Relaxed crystal structures

Y2S3 (Pnma), relaxed in HSE06:
{"group": "Pnma", "cell": {"a": 10.605, "b": 3.863, "c": 10.472}, "sites": [["Y", "4c", 0.0096, 0.25, 0.1869], ["Y", "4c", 0.1916, 0.25, 0.5048], ["S", "4c", 0.1189, 0.25, 0.9449], ["S", "4c", 0.2728, 0.25, 0.1951], ["S", "4c", 0.4536, 0.25, 0.873]]}

KYS2 (R-3m), relaxed in HSE06:
{"group": "R-3m", "cell": {"a": 4.039, "c": 21.983}, "sites": [["K", "3a", 0, 0, 0], ["Y", "3b", 0, 0, 0.5], ["S", "6c", 0, 0, 0.2339]]}

RbYS2 (R3m), relaxed in HSE06:
{"group": "R3m", "cell": {"a": 4.047, "c": 23.264}, "sites": [["Y", "3a", 0, 0, 0], ["Rb", "3a", 0, 0, 0.169], ["S", "3a", 0, 0, 0.397], ["S", "3a", 0, 0, 0.6029]]}

RbYS2 (R-3m), relaxed in HSE06:
{"group": "R-3m", "cell": {"a": 4.065, "c": 22.94}, "sites": [["Rb", "3a", 0, 0, 0], ["Y", "3b", 0, 0, 0.5], ["S", "6c", 0, 0, 0.2306]]}

KYS2 (R3m), relaxed in HSE06:
{"group": "R3m", "cell": {"a": 4.016, "c": 22.421}, "sites": [["Y", "3a", 0, 0, 0], ["K", "3a", 0, 0, 0.1695], ["S", "3a", 0, 0, 0.4], ["S", "3a", 0, 0, 0.6]]}

KYS2 (P63mc), relaxed in HSE06:
{"group": "P6_3mc", "cell": {"a": 4.021, "c": 14.901}, "sites": [["Y", "2b", "1/3", "2/3", 0], ["S", "2a", 0, 0, 0.1002], ["S", "2b", "2/3", "1/3", 0.8997], ["K", "2b", "2/3", "1/3", 0.2458]]}

RbYS2 (P-6m2), relaxed in HSE06:
{"group": "P-6m2", "cell": {"a": 4.047, "c": 15.507}, "sites": [["Rb", "1a", 0, 0, 0], ["Rb", "1d", "1/3", "2/3", 0.5], ["Y", "2g", 0, 0, 0.2528], ["S", "2h", "1/3", "2/3", 0.1566], ["S", "2i", "2/3", "1/3", 0.3477]]}

YAgS2 (I41md), relaxed in HSE06:
{"group": "I4_1md", "cell": {"a": 5.419, "c": 12.033}, "sites": [["Y", "4a", 0, 0, 0], ["Ag", "4a", 0, 0, 0.5392], ["S", "4a", 0, 0, 0.2252], ["S", "4a", 0, 0, 0.7701]]}

CsYS2 (R3m), relaxed in HSE06:
{"group": "R3m", "cell": {"a": 4.075, "c": 24.325}, "sites": [["Y", "3a", 0, 0, 0], ["Cs", "3a", 0, 0, 0.1687], ["S", "3a", 0, 0, 0.3936], ["S", "3a", 0, 0, 0.6061]]}

NaYS2 (P63mc), relaxed in HSE06:
{"group": "P6_3mc", "cell": {"a": 3.947, "c": 13.592}, "sites": [["Y", "2b", "1/3", "2/3", 0], ["S", "2a", 0, 0, 0.1122], ["S", "2b", "2/3", "1/3", 0.8874], ["Na", "2b", "2/3", "1/3", 0.2433]]}
